Relaxed structures: I41/amd Sn(110) on Pm-3m TiTc(100)

5 cells of Sn(110) on 7 of TiTc(100), with [1-11] along [011]; the film is strained by +4.5% and −2.8% in the plane and −0.1% along its normal. The learned potential PET-MAD placed the film on the substrate, for up to three pairs of terminations. DFT then relaxed up to 6 Å on each side of the interface, with the rest of the substrate held and the rest of the film rigid, and the same atoms of each slab alone.

The interface (Sn30Tc28Ti28), relaxed in r2SCAN+rVV10:
86
Lattice="3.088 3.088 0 -12.3522 9.2641 0 0 0 38.4" pbc="T T F"
Ti -3.079 3.086 7.642
Ti 0.009 3.086 7.642
Ti -6.168 6.174 7.642
Ti -3.079 6.174 7.642
Ti -12.344 9.262 7.642
Ti -9.255 9.262 7.642
Ti -6.168 9.262 7.642
Tc -1.537 1.543 8.928
Tc -4.626 4.631 8.928
Tc -1.537 4.631 8.928
Tc -7.714 7.719 8.928
Tc -4.626 7.719 8.928
Tc -10.802 10.807 8.928
Tc -7.714 10.807 8.928
Ti -3.083 3.089 10.565
Ti 0.004 3.089 10.565
Ti -6.172 6.177 10.565
Ti -3.083 6.177 10.565
Ti -12.348 9.265 10.565
Ti -9.26 9.265 10.565
Ti -6.172 9.265 10.565
Tc -1.541 1.544 12.057
Tc -4.629 4.632 12.057
Tc -1.541 4.632 12.057
Tc -7.717 7.72 12.057
Tc -4.629 7.72 12.057
Tc -10.805 10.808 12.057
Tc -7.717 10.808 12.057
Ti -0.004 0.004 13.617
Ti -3.09 3.088 13.626
Ti -0.005 3.094 13.617
Ti -6.165 6.166 13.623
Ti -3.079 6.168 13.636
Ti -9.267 9.266 13.595
Ti -6.163 9.262 13.593
Tc 1.532 1.542 15.146
Tc -7.71 7.745 15.144
Tc -1.544 1.541 15.156
Tc -4.629 4.628 15.18
Tc -1.548 4.631 15.171
Tc -4.619 7.71 15.151
Tc -7.728 10.793 15.151
Ti -9.322 9.277 16.625
Ti -6.095 9.292 16.594
Ti -3.102 3.098 16.702
Ti -0.004 3.061 16.693
Ti -6.17 6.163 16.694
Ti -3.097 6.182 16.742
Ti -9.26 12.318 16.698
Tc -1.556 1.49 18.122
Tc -1.488 4.578 18.211
Tc -4.736 7.769 18.195
Tc -7.676 8.05 18.179
Tc -10.821 10.773 18.191
Tc -4.65 4.636 18.28
Tc -7.66 10.525 18.26
Sn 2.982 3.102 19.834
Sn -6.398 6.326 19.812
Sn -2.959 2.954 19.859
Sn -3.119 6.182 19.879
Sn -9.398 9.105 19.997
Sn -1.785 3.288 22.568
Sn -7.189 6.534 22.615
Sn -0.554 0.536 22.669
Sn -3.146 6.495 22.767
Sn -8.64 9.27 22.754
Sn -10.839 10.722 24.447
Sn -4.083 4.277 24.498
Sn 0.121 4.418 24.573
Sn -9.778 7.339 24.608
Sn -5.363 7.661 24.553
Sn -0.773 1.578 26.654
Sn -2.008 4.666 26.654
Sn -7.567 7.754 26.654
Sn -3.243 7.754 26.654
Sn -8.802 10.842 26.654
Sn -3.546 3.117 28.748
Sn 0.778 3.117 28.748
Sn -4.781 6.205 28.748
Sn -10.339 9.293 28.748
Sn -6.016 9.293 28.748
Sn -1.385 3.122 30.765
Sn 2.939 3.122 30.765
Sn -6.943 6.21 30.765
Sn -2.62 6.21 30.765
Sn -8.178 9.298 30.765

The strained slab of I41/amd Sn(110) alone (Sn30), relaxed in r2SCAN+rVV10:
30
Lattice="3.088 3.088 0 -12.3522 9.2641 0 0 0 24" pbc="T T F"
Sn 0.48 2.141 6.893
Sn -5.078 5.221 6.897
Sn -0.748 5.22 6.898
Sn -10.632 8.303 6.899
Sn -6.309 8.316 6.893
Sn -1.73 2.984 8.802
Sn 2.592 2.983 8.796
Sn -7.289 6.075 8.798
Sn -2.966 6.066 8.799
Sn -8.524 9.155 8.803
Sn -4.192 4.058 10.953
Sn 0.133 4.056 10.954
Sn -5.426 7.149 10.951
Sn -10.985 10.237 10.95
Sn -6.662 10.231 10.955
Sn -0.811 1.538 12.991
Sn -2.046 4.626 12.991
Sn -7.604 7.714 12.991
Sn -3.281 7.714 12.991
Sn -8.84 10.802 12.991
Sn -3.583 3.077 15.084
Sn 0.74 3.077 15.084
Sn -4.819 6.165 15.084
Sn -10.377 9.253 15.084
Sn -6.054 9.253 15.084
Sn -1.422 3.082 17.102
Sn 2.901 3.082 17.102
Sn -6.981 6.17 17.102
Sn -2.657 6.17 17.102
Sn -8.216 9.258 17.102

The interface (Sn30Tc28Ti28), relaxed in r2SCAN+rVV10:
86
Lattice="3.088 3.088 0 -12.3522 9.2641 0 0 0 36" pbc="T T F"
Tc -1.542 1.545 6.518
Tc 1.546 1.545 6.518
Tc -4.63 4.633 6.518
Tc -1.542 4.633 6.518
Tc -7.718 7.722 6.518
Tc -4.63 7.722 6.518
Tc -7.718 10.81 6.518
Ti 0.004 0.002 7.864
Ti -3.084 3.09 7.864
Ti 0.004 3.09 7.864
Ti -6.172 6.178 7.864
Ti -3.084 6.178 7.864
Ti -9.261 9.266 7.864
Ti -6.172 9.266 7.864
Tc -1.542 1.545 9.405
Tc 1.546 1.545 9.405
Tc -4.63 4.633 9.405
Tc -1.542 4.633 9.405
Tc -7.718 7.721 9.405
Tc -4.63 7.721 9.405
Tc -7.718 10.809 9.405
Ti -3.089 3.088 10.974
Ti -0.001 3.088 10.974
Ti 3.087 3.088 10.974
Ti -6.177 6.176 10.974
Ti -3.089 6.176 10.974
Ti -9.265 9.264 10.974
Ti -6.177 9.264 10.974
Tc -1.555 1.548 12.514
Tc 1.534 1.548 12.512
Tc -4.644 4.636 12.505
Tc -1.553 4.635 12.509
Tc -7.733 7.724 12.514
Tc -4.643 7.721 12.508
Tc -7.734 10.814 12.506
Ti -3.105 3.095 14.032
Ti -0.022 3.097 14.044
Ti 3.062 3.102 14.039
Ti -6.204 6.183 14.034
Ti -3.11 6.183 14.028
Ti -9.283 9.273 14.03
Ti -6.199 9.27 14.035
Tc 1.511 1.561 15.637
Tc -4.661 4.637 15.612
Tc -1.574 4.645 15.632
Tc -4.665 7.724 15.629
Tc -7.751 10.831 15.62
Tc -1.574 1.558 15.652
Tc -7.752 7.729 15.654
Ti -3.138 3.119 17.011
Ti -0.046 3.113 17.029
Ti 3.064 3.092 17.037
Ti -6.179 6.131 17.018
Ti -3.144 6.191 17.024
Ti -9.317 9.332 17.007
Ti -6.226 9.285 16.997
Sn -7.761 7.73 18.927
Sn -1.586 4.696 18.984
Sn -4.702 7.739 19.009
Sn -7.721 10.849 19.047
Sn -1.579 1.554 19.105
Sn 1.492 1.576 19.084
Sn -4.682 4.639 19.16
Sn -2.24 3.404 21.538
Sn -9.119 10.357 21.575
Sn -3.484 7.435 21.662
Sn -1.51 5.906 23.313
Sn -5.792 6.531 23.337
Sn -11.333 9.367 23.374
Sn -0.258 2.771 23.546
Sn -7.132 9.13 23.457
Sn -2.439 3.374 25.477
Sn 1.884 3.374 25.477
Sn -7.998 6.463 25.477
Sn -3.675 6.463 25.477
Sn -9.233 9.551 25.477
Sn 0.346 1.825 27.57
Sn -5.212 4.913 27.57
Sn -0.889 4.913 27.57
Sn -6.447 8.001 27.57
Sn -7.682 11.089 27.57
Sn -1.816 1.831 29.588
Sn -3.051 4.919 29.588
Sn -8.609 8.007 29.588
Sn -4.286 8.007 29.588
Sn -9.845 11.095 29.588
